Relaxed point defects in Te5Sr6As2Mg2 (R-3m)

Each is one defect in a periodic cell, named by the atoms that it adds and removes. Nearby atoms may have rearranged, and its site needn't be the most stable one. Unless it was free, the lattice is the bulk crystal's, which may come from another functional.

One interstitial Sr atom (As14Mg14Sr43Te35, charge +2), relaxed in r2SCAN+rVV10:
106
Lattice="-9.1901 -7.9588 0 2.2975 -11.9383 0 -4.595 -2.6529 26.8802" pbc="T T T"
Sr -6.892 -14.595 1.934
Sr -2.297 -14.591 1.932
Sr -4.592 -10.611 1.932
Sr 0.003 -10.614 1.933
Sr -6.89 -6.633 1.933
Sr -2.297 -6.634 1.931
Sr 0.002 -2.652 1.933
Te -6.891 -17.248 3.917
Te -4.597 -13.265 3.908
Te 0.003 -13.268 3.91
Te -6.889 -9.284 3.908
Te -2.294 -9.29 3.909
Te -4.595 -5.304 3.91
Te -0.001 -5.307 3.908
Sr -4.594 -15.916 5.838
Sr -6.894 -11.934 5.835
Sr -2.3 -11.944 5.833
Sr -9.184 -7.963 5.837
Sr -4.587 -7.961 5.834
Sr -0.002 -7.962 5.836
Sr -2.295 -3.979 5.838
Te -6.9 -14.578 7.838
Te -2.298 -14.597 7.832
Te -9.187 -10.605 7.835
Te -4.596 -10.613 7.824
Te -0.007 -10.629 7.836
Te -6.873 -6.635 7.842
Te -2.288 -6.635 7.831
Sr -6.89 -17.247 9.648
Sr -4.588 -13.257 9.723
Sr -0.003 -13.293 9.733
Sr -9.21 -13.246 9.731
Sr -6.886 -9.297 9.725
Sr -2.307 -9.288 9.722
Sr -4.564 -5.297 9.732
As -9.172 -15.921 11.743
As -4.598 -15.932 11.745
As -2.377 -11.988 11.675
As -6.893 -11.846 11.675
As -4.508 -8.003 11.676
As -9.193 -7.949 11.747
As -2.295 -3.977 11.693
Mg -9.424 -18.699 12.412
Mg -6.895 -14.326 12.411
Mg -6.66 -6.767 12.412
Mg -2.255 -14.588 12.466
Mg -9.208 -10.65 12.465
Mg -4.595 -10.613 12.478
Mg -2.323 -6.596 12.465
Sr -6.891 -17.246 13.42
Mg -9.414 -15.79 14.447
Mg -4.362 -15.792 14.448
Mg -6.873 -11.896 14.389
Mg -2.339 -11.949 14.39
Mg -9.178 -8.222 14.449
Mg -4.559 -8 14.389
Mg -2.293 -3.981 14.375
As -9.181 -18.558 15.109
As -6.885 -14.606 15.107
As -6.908 -6.631 15.111
As -2.215 -14.546 15.182
As -9.186 -10.706 15.18
As -4.594 -10.616 15.163
As -2.378 -6.592 15.179
Sr -9.195 -13.257 17.127
Sr -4.588 -13.239 17.119
Sr -11.488 -9.297 17.129
Sr -6.868 -9.304 17.121
Sr -2.322 -9.297 17.12
Sr -4.58 -5.305 17.129
Sr -6.891 -17.245 17.2
Te -9.204 -15.919 19.011
Te -4.586 -15.904 19.011
Te -11.483 -11.939 19.031
Te -6.89 -11.945 19.018
Te -2.29 -11.937 19.019
Te -9.178 -7.973 19.01
Te -4.596 -7.957 19.018
Sr -9.186 -18.575 21.015
Sr -11.489 -14.593 21.019
Sr -6.895 -14.592 21.016
Sr -2.292 -14.589 21.02
Sr -9.186 -10.617 21.019
Sr -4.592 -10.613 21.015
Sr -6.889 -6.63 21.016
Te -11.485 -17.248 22.941
Te -6.893 -17.246 22.938
Te -9.189 -13.268 22.945
Te -4.597 -13.265 22.941
Te -11.482 -9.286 22.944
Te -6.892 -9.285 22.94
Te -4.593 -5.306 22.944
Sr -11.485 -19.899 24.919
Sr -9.189 -15.922 24.921
Sr -4.594 -15.916 24.919
Sr -11.485 -11.938 24.922
Sr -6.891 -11.938 24.919
Sr -9.187 -7.958 24.921
Sr -4.594 -7.96 24.92
Te -9.191 -18.573 26.866
Te -11.485 -14.593 26.866
Te -6.892 -14.59 26.864
Te -13.781 -10.61 26.866
Te -9.187 -10.613 26.863
Te -4.593 -10.614 26.864
Te -6.89 -6.629 26.866

One interstitial Mg atom (As14Mg15Sr42Te35, charge +1, atomic moments summing to 0.2 μB), relaxed in r2SCAN+rVV10:
106
Lattice="-9.1901 -7.9588 0 2.2975 -11.9383 0 -4.595 -2.6529 26.8802" pbc="T T T"
Te -4.593 -15.921 -0.001
Te -6.892 -11.938 -0.001
Te -2.297 -11.939 -0.002
Te -9.188 -7.958 0
Te -4.591 -7.96 -0.001
Te 0.001 -7.96 -0.003
Te -2.296 -3.977 -0.001
Sr -6.892 -14.591 1.96
Sr -2.297 -14.592 1.962
Sr -4.593 -10.612 1.962
Sr 0.001 -10.613 1.961
Sr -6.889 -6.633 1.962
Sr -2.295 -6.632 1.961
Sr 0.001 -2.652 1.963
Te -6.892 -17.244 3.934
Te -4.596 -13.266 3.937
Te 0 -13.265 3.938
Te -6.889 -9.286 3.938
Te -2.294 -9.287 3.936
Te -4.592 -5.306 3.939
Te 0.002 -5.306 3.938
Sr -4.596 -15.917 5.879
Sr -6.893 -11.936 5.881
Sr -2.299 -11.942 5.879
Sr -9.186 -7.956 5.877
Sr -4.589 -7.96 5.879
Sr 0.003 -7.962 5.879
Sr -2.296 -3.979 5.882
Te -6.897 -14.587 7.87
Te -2.303 -14.598 7.868
Te -9.189 -10.603 7.865
Te -4.594 -10.615 7.865
Te -0.002 -10.623 7.863
Te -6.881 -6.634 7.862
Te -2.287 -6.637 7.867
Sr -6.89 -17.249 9.767
Sr -4.594 -13.265 9.791
Sr -0.003 -13.277 9.799
Sr -9.198 -13.25 9.795
Sr -6.889 -9.283 9.793
Sr -2.295 -9.289 9.79
Sr -4.581 -5.309 9.796
As -2.346 -11.968 11.701
As -6.891 -11.894 11.703
As -4.546 -7.982 11.701
As -2.292 -3.976 11.71
As -9.127 -15.957 11.77
As -4.653 -15.966 11.773
As -9.192 -7.882 11.758
Mg -9.33 -18.66 12.437
Mg -6.894 -14.445 12.449
Mg -6.756 -6.721 12.436
Mg -2.271 -14.599 12.49
Mg -9.202 -10.636 12.487
Mg -4.596 -10.62 12.491
Mg -2.312 -6.619 12.489
Mg -6.893 -17.253 13.439
Mg -9.32 -15.828 14.438
Mg -4.454 -15.831 14.437
Mg -6.876 -11.919 14.389
Mg -2.32 -11.934 14.385
Mg -9.181 -8.113 14.428
Mg -4.576 -7.976 14.386
Mg -2.293 -3.974 14.384
As -9.124 -18.524 15.101
As -6.886 -14.669 15.119
As -6.952 -6.596 15.104
As -2.246 -14.565 15.174
As -9.187 -10.661 15.172
As -4.596 -10.618 15.165
As -2.343 -6.611 15.174
Sr -6.889 -17.242 17.109
Sr -9.189 -13.268 17.083
Sr -4.588 -13.255 17.076
Sr -11.483 -9.289 17.086
Sr -6.879 -9.303 17.08
Sr -2.307 -9.285 17.078
Sr -4.595 -5.305 17.085
Te -9.196 -15.919 19.009
Te -4.589 -15.908 19.014
Te -11.485 -11.939 19.012
Te -6.889 -11.946 19.01
Te -2.287 -11.934 19.009
Te -9.178 -7.967 19.005
Te -4.6 -7.957 19.007
Sr -9.183 -18.573 20.997
Sr -11.489 -14.593 20.997
Sr -6.894 -14.594 20.998
Sr -2.292 -14.589 20.999
Sr -9.186 -10.617 20.996
Sr -4.593 -10.614 20.993
Sr -6.89 -6.63 20.997
Te -11.486 -17.247 22.938
Te -6.891 -17.246 22.941
Te -9.191 -13.267 22.941
Te -4.595 -13.265 22.938
Te -11.482 -9.286 22.94
Te -6.89 -9.285 22.937
Te -4.594 -5.306 22.942
Sr -11.486 -19.899 24.914
Sr -9.19 -15.92 24.916
Sr -4.594 -15.916 24.915
Sr -11.485 -11.939 24.917
Sr -6.891 -11.939 24.913
Sr -9.186 -7.96 24.916
Sr -4.594 -7.96 24.915

Te in place of one Sr atom (As14Mg14Sr41Te36, charge +2), loosely relaxed in r2SCAN+rVV10:
105
Lattice="-9.1901 -7.9588 0 2.2975 -11.9383 0 -4.595 -2.6529 26.8802" pbc="T T T"
Te -4.6 -15.924 0.008
Te -6.896 -11.94 0.018
Te -2.303 -11.942 0.013
Te -4.602 -7.965 0.01
Te -0.002 -7.963 0.011
Te -2.299 -3.987 0.008
Te -0.008 -0.007 0.013
Sr -2.299 -14.599 1.947
Sr -2.306 -6.643 1.948
Sr -6.895 -14.601 1.954
Sr -4.595 -10.616 1.955
Sr -0.007 -10.617 1.954
Sr -6.898 -6.633 1.951
Sr -0.009 -2.658 1.955
Te -6.899 -17.248 3.974
Te -4.59 -13.276 3.957
Te -0.001 -13.27 3.969
Te -6.895 -9.283 3.962
Te -2.305 -9.292 3.974
Te -4.593 -5.311 3.956
Te -0.016 -5.32 3.959
Sr -4.595 -15.923 5.882
Sr -2.302 -11.961 5.884
Sr -6.896 -11.947 5.876
Sr -9.177 -7.954 5.888
Sr -4.599 -7.964 5.882
Sr -0.016 -7.961 5.885
Sr -2.301 -3.981 5.881
Te -6.917 -14.608 7.866
Te -9.187 -10.593 7.866
Te -4.581 -10.631 7.867
Te -0.004 -10.624 7.858
Te -2.294 -14.768 8.019
Te -6.742 -6.545 8.028
Te -2.447 -6.548 8.017
Sr -6.916 -17.253 9.801
Sr -9.187 -13.261 9.776
Sr -4.604 -13.275 9.776
Sr 0.001 -13.253 9.801
Sr -6.892 -9.296 9.781
Sr -2.286 -9.303 9.799
Te -4.601 -5.322 10.05
As -4.481 -15.997 11.633
As -4.596 -7.806 11.629
As -2.418 -4.049 11.641
As -9.187 -15.921 11.688
As -6.894 -11.934 11.675
As -2.299 -11.937 11.692
As -9.205 -7.962 11.689
Mg -9.196 -18.571 12.5
Mg -2.309 -14.551 12.508
Mg -7.005 -14.538 12.482
Mg -4.587 -10.746 12.484
Mg -9.114 -10.554 12.477
Mg -6.94 -6.66 12.505
Mg -2.256 -6.648 12.506
Mg -4.538 -15.958 14.395
Mg -9.18 -15.943 14.387
Mg -6.897 -11.937 14.381
Mg -2.28 -11.922 14.389
Mg -9.218 -7.961 14.386
Mg -4.594 -7.889 14.392
Mg -2.357 -4.015 14.397
As -6.85 -14.612 15.091
As -9.237 -10.643 15.092
As -4.604 -10.56 15.089
As -6.903 -6.642 15.148
As -9.194 -18.571 15.155
As -2.303 -14.587 15.151
As -2.294 -6.638 15.151
Sr -6.892 -17.255 17.075
Sr -9.199 -13.275 17.066
Sr -4.591 -13.268 17.064
Sr -11.501 -9.287 17.077
Sr -6.9 -9.278 17.065
Sr -2.297 -9.278 17.077
Sr -4.6 -5.309 17.103
Te -9.186 -15.921 18.989
Te -4.601 -15.912 18.99
Te -11.486 -11.943 18.991
Te -6.897 -11.939 18.965
Te -2.309 -11.938 18.986
Te -9.194 -7.968 18.985
Te -4.606 -7.968 18.991
Sr -9.194 -18.575 20.984
Sr -11.491 -14.599 20.986
Sr -6.897 -14.59 20.983
Sr -2.299 -14.593 20.987
Sr -9.19 -10.617 20.984
Sr -4.602 -10.616 20.984
Sr -6.899 -6.634 20.986
Te -11.492 -17.251 22.938
Te -6.898 -17.246 22.934
Te -9.193 -13.268 22.938
Te -4.6 -13.266 22.935
Te -11.489 -9.289 22.934
Te -6.897 -9.291 22.934
Te -4.599 -5.308 22.94
Sr -11.49 -19.904 24.913
Sr -9.194 -15.923 24.916
Sr -4.602 -15.921 24.915
Sr -11.493 -11.94 24.914
Sr -6.897 -11.943 24.916
Sr -9.193 -7.963 24.913
Sr -4.599 -7.964 24.913

Te in place of one Sr atom (As14Mg14Sr41Te36, charge -2), relaxed in r2SCAN+rVV10:
105
Lattice="-9.1901 -7.9588 0 2.2975 -11.9383 0 -4.595 -2.6529 26.8802" pbc="T T T"
Sr -6.864 -14.605 1.966
Sr -2.292 -14.6 1.968
Sr -4.579 -10.622 1.972
Sr 0.024 -10.611 1.96
Sr -6.875 -6.647 1.977
Sr -2.278 -6.62 1.952
Sr 0.026 -2.66 1.958
Te 0.015 -13.277 3.842
Te -6.876 -17.243 3.9
Te -4.586 -13.275 3.895
Te -6.876 -9.302 3.886
Te -2.276 -9.245 3.859
Te -4.578 -5.311 3.867
Te 0.036 -5.318 3.875
Sr -2.27 -11.852 5.836
Sr -6.872 -11.941 5.9
Sr -9.233 -7.992 5.88
Sr 0.013 -7.956 5.935
Sr -4.583 -7.916 5.927
Sr -2.263 -4.022 5.89
Sr -4.536 -15.943 5.974
Te -2.167 -14.445 7.584
Te -6.96 -6.74 7.718
Te -9.157 -10.628 7.836
Te -4.587 -10.595 7.818
Te -2.291 -6.629 7.819
Te -6.881 -14.568 7.858
Te 0 -10.606 7.879
Sr -6.801 -17.261 9.787
Sr -0.026 -13.356 9.805
Sr -9.256 -13.263 9.798
Sr -4.556 -13.232 9.791
Sr -6.86 -9.235 9.811
Sr -2.338 -9.22 9.816
Te -3.322 -16.107 10.26
As -9.289 -15.91 11.708
As -6.854 -11.917 11.731
As -2.271 -11.944 11.716
As -9.19 -8.001 11.719
As -4.633 -8.041 11.772
As -2.092 -3.951 11.781
As -5.155 -16.12 12.128
Mg -2.154 -14.662 12.393
Mg -2.431 -6.569 12.39
Mg -9.178 -18.573 12.454
Mg -7.123 -14.476 12.521
Mg -9.116 -10.61 12.512
Mg -4.564 -10.62 12.512
Mg -6.887 -6.738 12.524
Mg -9.252 -15.934 14.355
Mg -2.273 -11.984 14.353
Mg -6.849 -11.93 14.402
Mg -9.17 -7.972 14.381
Mg -4.573 -8.014 14.385
Mg -2.193 -3.993 14.37
Mg -4.57 -15.938 14.566
As -2.258 -14.63 15.14
As -9.182 -18.591 15.173
As -6.931 -14.592 15.228
As -4.558 -10.66 15.229
As -9.133 -10.603 15.243
As -2.299 -6.648 15.178
As -6.866 -6.689 15.258
Sr -6.908 -17.274 17.031
Sr -9.186 -13.28 17.037
Sr -4.578 -13.272 17.037
Sr -11.463 -9.307 17.019
Sr -2.279 -9.304 17.023
Sr -4.545 -5.349 17.026
Sr -6.863 -9.305 17.061
Te -9.178 -15.94 19.035
Te -4.576 -15.94 19.006
Te -6.871 -11.963 19.045
Te -2.274 -11.958 19.02
Te -11.469 -11.948 19.036
Te -9.177 -7.979 19.039
Te -4.558 -7.982 19.047
Sr -9.17 -18.591 20.964
Sr -11.463 -14.602 20.969
Sr -6.869 -14.616 20.96
Sr -2.281 -14.609 20.956
Sr -9.17 -10.629 20.965
Sr -4.568 -10.631 20.966
Sr -6.869 -6.648 20.955
Te -11.459 -17.257 22.941
Te -6.868 -17.265 22.937
Te -9.164 -13.283 22.94
Te -4.572 -13.28 22.937
Te -11.469 -9.302 22.938
Te -6.872 -9.301 22.933
Te -4.576 -5.317 22.938
Sr -11.467 -19.912 24.903
Sr -9.165 -15.931 24.907
Sr -4.574 -15.925 24.905
Sr -11.464 -11.952 24.904
Sr -6.872 -11.949 24.904
Sr -9.168 -7.976 24.902
Sr -4.575 -7.969 24.9
Te -9.171 -18.586 26.848
Te -11.466 -14.604 26.846
Te -13.76 -10.618 26.845
Te -9.169 -10.621 26.848
Te -4.576 -10.616 26.844
Te -6.874 -6.637 26.843
Te -6.875 -14.6 26.85

Te in place of one Sr atom (As14Mg14Sr41Te36, charge +1, atomic moments summing to 0.6 μB), loosely relaxed in r2SCAN+rVV10:
105
Lattice="-9.1901 -7.9588 0 2.2975 -11.9383 0 -4.595 -2.6529 26.8802" pbc="T T T"
Te 2.275 -11.951 0.005
Te -6.903 -11.949 0.002
Te -2.315 -11.948 0
Te -4.609 -7.969 0.003
Te -0.015 -7.97 -0.001
Te -2.312 -3.999 -0.001
Sr -6.915 -14.604 1.968
Sr -2.324 -14.616 1.951
Sr -4.609 -10.627 1.967
Sr -0.026 -10.624 1.968
Sr -2.317 -6.658 1.971
Sr -6.92 -6.639 1.965
Sr -0.023 -2.676 1.961
Te -6.938 -17.248 3.943
Te -4.606 -13.286 3.942
Te -0.044 -13.303 3.937
Te -6.917 -9.306 3.923
Te -4.617 -5.324 3.933
Te -2.323 -9.319 3.964
Te -0.037 -5.327 3.953
Sr -9.244 -7.987 5.842
Sr -4.626 -15.948 5.891
Sr -6.91 -11.954 5.88
Sr -2.33 -11.998 5.917
Sr -4.629 -7.972 5.89
Sr -0.06 -7.964 5.921
Sr -2.339 -4.013 5.912
Te -9.205 -10.618 7.834
Te -6.975 -6.679 7.788
Te -6.928 -14.601 7.867
Te -4.602 -10.628 7.868
Te -0.037 -10.647 7.856
Te -2.327 -14.772 7.996
Te -2.474 -6.575 8.006
Sr -6.904 -17.274 9.767
Sr -4.593 -13.277 9.776
Sr 0.012 -13.298 9.811
Sr -9.222 -13.24 9.786
Sr -6.914 -9.274 9.762
Sr -2.288 -9.291 9.794
Te -4.805 -5.435 10.119
As -4.481 -15.992 11.657
As -9.192 -15.913 11.686
As -6.868 -11.927 11.685
As -2.276 -11.944 11.692
As -9.177 -7.942 11.707
As -4.598 -7.805 11.657
As -2.186 -3.921 11.752
Mg -9.174 -18.564 12.489
Mg -2.2 -14.604 12.479
Mg -7.013 -14.529 12.471
Mg -4.573 -10.769 12.481
Mg -9.13 -10.567 12.52
Mg -6.956 -6.656 12.533
Mg -2.25 -6.535 12.477
Mg -9.185 -15.928 14.371
Mg -4.508 -15.936 14.398
Mg -6.871 -11.914 14.384
Mg -2.255 -11.933 14.375
Mg -9.191 -7.952 14.398
Mg -4.565 -7.87 14.395
Mg -2.242 -3.95 14.408
As -6.833 -14.6 15.091
As -4.568 -10.547 15.094
As -9.175 -18.562 15.159
As -2.267 -14.58 15.154
As -9.149 -10.591 15.187
As -6.877 -6.62 15.174
As -2.269 -6.61 15.154
Sr -4.568 -13.255 17.049
Sr -6.881 -17.238 17.061
Sr -9.171 -13.258 17.062
Sr -11.472 -9.273 17.075
Sr -6.875 -9.267 17.068
Sr -2.277 -9.266 17.058
Sr -4.566 -5.29 17.082
Te -9.175 -15.911 19.003
Te -4.587 -15.906 18.999
Te -11.467 -11.932 19.013
Te -6.872 -11.935 18.991
Te -2.293 -11.927 18.997
Te -9.176 -7.948 19.01
Te -4.582 -7.95 19.007
Sr -9.187 -18.569 20.983
Sr -11.481 -14.592 20.986
Sr -6.889 -14.588 20.982
Sr -2.293 -14.587 20.984
Sr -9.179 -10.61 20.984
Sr -4.592 -10.609 20.981
Sr -6.889 -6.626 20.985
Te -11.491 -17.249 22.94
Te -6.897 -17.244 22.937
Te -9.192 -13.268 22.941
Te -4.598 -13.265 22.939
Te -11.489 -9.288 22.938
Te -6.893 -9.286 22.94
Te -4.595 -5.308 22.941
Sr -11.496 -19.907 24.91
Sr -9.199 -15.926 24.909
Sr -4.606 -15.927 24.909
Sr -11.496 -11.942 24.913
Sr -6.902 -11.944 24.91
Sr -9.2 -7.965 24.909
Sr -4.601 -7.966 24.911
Te -9.211 -18.58 26.876

Te in place of one Sr atom (As14Mg14Sr41Te36, charge -1, atomic moments summing to 0.5 μB), relaxed in r2SCAN+rVV10:
105
Lattice="-9.1901 -7.9588 0 2.2975 -11.9383 0 -4.595 -2.6529 26.8802" pbc="T T T"
Sr -2.287 -6.627 1.949
Sr -6.883 -14.611 1.955
Sr -2.292 -14.604 1.963
Sr -4.591 -10.62 1.964
Sr 0.004 -10.621 1.96
Sr -6.885 -6.651 1.972
Sr 0.015 -2.659 1.967
Te -6.898 -17.256 3.909
Te -4.603 -13.284 3.9
Te 0.007 -13.28 3.894
Te -6.878 -9.303 3.92
Te -2.298 -9.255 3.893
Te -4.586 -5.322 3.894
Te 0.024 -5.322 3.898
Sr -2.311 -11.888 5.823
Sr -4.582 -15.965 5.914
Sr -6.881 -11.958 5.905
Sr -9.2 -7.978 5.895
Sr -0.002 -7.956 5.927
Sr -2.278 -4.028 5.896
Sr -4.598 -7.928 5.959
Te -2.253 -14.508 7.667
Te -9.172 -10.628 7.836
Te -4.586 -10.645 7.848
Te -0.054 -10.649 7.833
Te -6.94 -6.667 7.806
Te -2.298 -6.624 7.838
Te -6.856 -14.603 7.877
Sr -6.949 -17.339 9.74
Sr -9.223 -13.276 9.778
Sr -4.529 -13.291 9.842
Sr -0.004 -13.334 9.791
Sr -6.856 -9.256 9.787
Sr -2.343 -9.225 9.806
Te -5.195 -4.2 10.469
As -9.25 -15.921 11.698
As -6.836 -11.933 11.716
As -2.251 -11.899 11.723
As -9.206 -8.016 11.702
As -4.618 -8.044 11.75
As -2.068 -3.966 11.777
As -5.086 -16.146 11.89
Mg -2.402 -6.604 12.409
Mg -9.176 -18.566 12.477
Mg -7.086 -14.485 12.501
Mg -1.979 -14.458 12.509
Mg -9.079 -10.598 12.511
Mg -4.571 -10.611 12.512
Mg -6.894 -6.777 12.467
Mg -9.235 -15.93 14.357
Mg -4.581 -15.921 14.434
Mg -6.845 -11.938 14.395
Mg -2.286 -11.916 14.387
Mg -9.185 -7.966 14.371
Mg -4.582 -8.002 14.372
Mg -2.194 -4.016 14.394
As -2.272 -14.609 15.135
As -9.179 -18.576 15.175
As -6.91 -14.599 15.176
As -9.139 -10.606 15.214
As -4.572 -10.642 15.22
As -6.881 -6.656 15.182
As -2.3 -6.648 15.165
Sr -6.89 -17.259 17.031
Sr -9.177 -13.28 17.044
Sr -4.584 -13.273 17.047
Sr -11.466 -9.298 17.033
Sr -2.287 -9.289 17.048
Sr -4.574 -5.336 17.024
Sr -6.872 -9.29 17.054
Te -9.173 -15.931 19.017
Te -4.58 -15.931 18.998
Te -11.477 -11.951 19.008
Te -6.879 -11.954 19.023
Te -2.28 -11.954 19.011
Te -9.179 -7.967 19.017
Te -4.576 -7.967 19.028
Sr -9.178 -18.583 20.968
Sr -11.472 -14.599 20.968
Sr -6.876 -14.605 20.964
Sr -2.285 -14.606 20.961
Sr -9.18 -10.626 20.963
Sr -4.579 -10.624 20.966
Sr -6.878 -6.641 20.964
Te -11.475 -17.252 22.937
Te -6.877 -17.256 22.934
Te -9.176 -13.279 22.937
Te -4.582 -13.277 22.934
Te -11.474 -9.297 22.934
Te -6.883 -9.302 22.931
Te -4.582 -5.313 22.938
Sr -11.475 -19.91 24.904
Sr -9.178 -15.932 24.909
Sr -4.583 -15.924 24.908
Sr -6.884 -11.951 24.905
Sr -11.473 -11.948 24.906
Sr -9.176 -7.971 24.906
Sr -4.586 -7.969 24.902
Te -9.181 -18.587 26.863
Te -11.479 -14.603 26.859
Te -6.887 -14.6 26.861
Te -13.77 -10.621 26.861
Te -9.179 -10.622 26.859
Te -4.588 -10.622 26.854
Te -6.879 -6.636 26.856

Te in place of one Mg atom (As14Mg13Sr42Te36, charge +2), relaxed in r2SCAN+rVV10:
105
Lattice="-9.1901 -7.9588 0 2.2975 -11.9383 0 -4.595 -2.6529 26.8802" pbc="T T T"
Te -4.594 -15.917 0.004
Te -6.892 -11.94 0.005
Te -2.301 -11.937 0.002
Te -4.594 -7.963 0.004
Te 0.002 -7.958 0.002
Te -2.296 -3.98 0.004
Te 0.001 -0.004 0.001
Sr -6.891 -14.593 1.969
Sr -2.297 -14.59 1.967
Sr -4.594 -10.613 1.969
Sr -0.001 -10.614 1.963
Sr -6.892 -6.633 1.964
Sr -2.297 -6.633 1.965
Sr -0.001 -2.652 1.966
Te -6.895 -17.25 3.937
Te -4.594 -13.264 3.941
Te 0.006 -13.266 3.941
Te -6.894 -9.28 3.94
Te -2.297 -9.285 3.94
Te -4.593 -5.305 3.942
Te 0 -5.305 3.939
Sr -4.603 -15.929 5.861
Sr -6.897 -11.927 5.863
Sr -2.287 -11.941 5.861
Sr -9.19 -7.961 5.876
Sr -4.602 -7.957 5.866
Sr 0.002 -7.966 5.864
Sr -2.29 -3.975 5.867
Te -6.894 -14.575 7.84
Te -2.312 -14.603 7.84
Te -4.58 -10.62 7.845
Te -2.297 -6.634 7.843
Te -9.19 -10.585 7.913
Te 0.02 -10.626 7.908
Te -6.914 -6.65 7.91
Sr -6.892 -17.162 9.777
Sr -9.192 -13.281 9.75
Sr -4.597 -13.265 9.762
Sr -0.076 -13.305 9.775
Sr -6.82 -9.33 9.778
Sr -2.308 -9.275 9.755
Sr -4.579 -5.302 9.751
As -9.193 -15.901 11.695
As -4.593 -15.902 11.696
As -6.88 -11.953 11.694
As -2.319 -11.944 11.692
As -4.571 -7.961 11.693
As -2.314 -3.988 11.685
As -9.183 -7.962 11.79
Mg -9.331 -18.495 12.447
Mg -9.194 -10.767 12.433
Mg -6.756 -6.557 12.44
Mg -6.899 -14.591 12.47
Mg -2.305 -14.591 12.465
Mg -4.598 -10.609 12.468
Mg -2.292 -6.624 12.459
Mg -2.38 -11.988 14.349
Mg -4.502 -8.01 14.347
Mg -2.385 -4.014 14.337
Mg -9.19 -15.823 14.352
Mg -4.598 -15.819 14.351
Mg -6.814 -11.978 14.351
Te -9.167 -7.96 14.491
As -9.317 -18.509 15.14
As -9.204 -10.757 15.13
As -6.764 -6.581 15.144
As -6.891 -14.587 15.165
As -2.31 -14.594 15.158
As -4.594 -10.612 15.159
As -2.279 -6.604 15.162
Sr -6.887 -17.199 17.103
Sr -9.181 -13.321 17.136
Sr -4.595 -13.265 17.103
Sr -11.536 -9.304 17.098
Sr -6.847 -9.313 17.112
Sr -2.348 -9.26 17.136
Sr -4.537 -5.274 17.128
Te -9.193 -7.962 18.94
Te -9.193 -15.942 19.024
Te -4.586 -15.919 19.008
Te -11.467 -11.93 19.025
Te -6.888 -11.943 19.015
Te -2.301 -11.935 19.013
Te -4.605 -7.944 19.022
Sr -9.186 -18.583 21.015
Sr -11.485 -14.591 21.034
Sr -6.891 -14.597 21.023
Sr -2.294 -14.592 21.023
Sr -9.18 -10.605 21.015
Sr -4.594 -10.609 21.025
Sr -6.902 -6.63 21.012
Te -11.484 -17.25 22.948
Te -6.895 -17.253 22.943
Te -9.183 -13.261 22.947
Te -4.595 -13.265 22.943
Te -11.481 -9.287 22.943
Te -6.894 -9.279 22.943
Te -4.601 -5.305 22.948
Sr -11.484 -19.9 24.925
Sr -9.189 -15.918 24.924
Sr -4.598 -15.918 24.926
Sr -11.485 -11.94 24.924
Sr -6.891 -11.935 24.925
Sr -9.189 -7.961 24.929
Sr -4.595 -7.959 24.924

Te in place of one Mg atom (As14Mg13Sr42Te36, charge +1, atomic moments summing to 0.5 μB), relaxed in r2SCAN+rVV10:
105
Lattice="-9.1901 -7.9588 0 2.2975 -11.9383 0 -4.595 -2.6529 26.8802" pbc="T T T"
Te -4.593 -15.922 -0.002
Te -6.895 -11.941 0.001
Te -2.302 -11.939 -0.002
Te -4.594 -7.962 0.001
Te -2.298 -3.98 0.001
Sr -6.891 -14.597 1.962
Sr -2.297 -14.592 1.964
Sr -4.594 -10.617 1.963
Sr -0.001 -10.616 1.96
Sr -6.892 -6.636 1.961
Sr -2.296 -6.635 1.961
Sr 0 -2.655 1.962
Te -6.891 -17.251 3.934
Te -4.593 -13.268 3.942
Te 0.006 -13.267 3.938
Te -6.891 -9.287 3.937
Te -2.297 -9.287 3.937
Te -4.592 -5.31 3.938
Te 0.003 -5.31 3.936
Sr -4.6 -15.934 5.885
Sr -6.899 -11.935 5.883
Sr -2.282 -11.941 5.88
Sr -9.186 -7.959 5.894
Sr -4.597 -7.959 5.887
Sr 0.007 -7.973 5.884
Sr -2.287 -3.977 5.883
Te -6.894 -14.58 7.846
Te -2.305 -14.601 7.843
Te -4.583 -10.628 7.847
Te -2.286 -6.635 7.846
Te -9.188 -10.589 7.9
Te 0.019 -10.63 7.902
Te -6.903 -6.65 7.903
Sr -6.887 -17.184 9.803
Sr -9.186 -13.263 9.8
Sr -4.599 -13.277 9.793
Sr -0.058 -13.304 9.807
Sr -6.83 -9.332 9.809
Sr -2.303 -9.283 9.778
Sr -4.568 -5.303 9.773
As -9.189 -15.909 11.701
As -4.579 -15.912 11.697
As -6.891 -11.964 11.702
As -2.327 -11.957 11.691
As -9.18 -7.951 11.748
As -4.558 -7.98 11.689
As -2.303 -3.989 11.693
Mg -9.356 -18.501 12.467
Mg -6.889 -14.61 12.492
Mg -2.28 -14.609 12.485
Mg -9.192 -10.699 12.542
Mg -4.626 -10.642 12.484
Mg -6.719 -6.562 12.451
Mg -2.289 -6.624 12.478
Mg -9.212 -15.851 14.376
Mg -4.555 -15.847 14.371
Mg -6.893 -12.015 14.383
Mg -2.419 -11.998 14.362
Mg -4.47 -8.041 14.356
Te -9.162 -7.497 14.414
Mg -2.318 -4.033 14.372
As -9.447 -18.484 15.156
As -6.87 -14.641 15.168
As -2.286 -14.593 15.162
As -9.204 -10.858 15.183
As -4.635 -10.641 15.157
As -6.626 -6.551 15.152
As -2.287 -6.636 15.169
Sr -11.458 -9.29 16.993
Sr -6.937 -9.305 16.998
Sr -6.891 -17.183 17.101
Sr -9.186 -13.323 17.109
Sr -4.593 -13.27 17.083
Sr -2.375 -9.267 17.126
Sr -4.521 -5.268 17.115
Te -9.207 -15.947 19.034
Te -4.589 -15.918 19.017
Te -2.281 -11.954 18.999
Te -11.464 -11.912 19.028
Te -6.889 -11.932 19.007
Te -4.643 -7.957 19.01
Te -9.194 -7.944 18.953
Sr -9.19 -18.588 20.991
Sr -11.503 -14.589 20.995
Sr -6.897 -14.589 20.996
Sr -2.293 -14.588 20.998
Sr -9.179 -10.598 20.987
Sr -4.593 -10.616 20.985
Sr -6.909 -6.633 20.991
Te -11.49 -17.248 22.939
Te -6.9 -17.248 22.943
Te -9.194 -13.264 22.939
Te -4.597 -13.265 22.944
Te -11.482 -9.286 22.946
Te -6.892 -9.285 22.941
Te -4.604 -5.306 22.945
Sr -11.487 -19.899 24.912
Sr -9.195 -15.919 24.912
Sr -4.602 -15.919 24.914
Sr -11.488 -11.941 24.913
Sr -6.897 -11.94 24.91
Sr -9.187 -7.962 24.915
Sr -4.597 -7.962 24.913
Te -4.597 -10.616 26.877
Te -4.597 -2.657 26.877
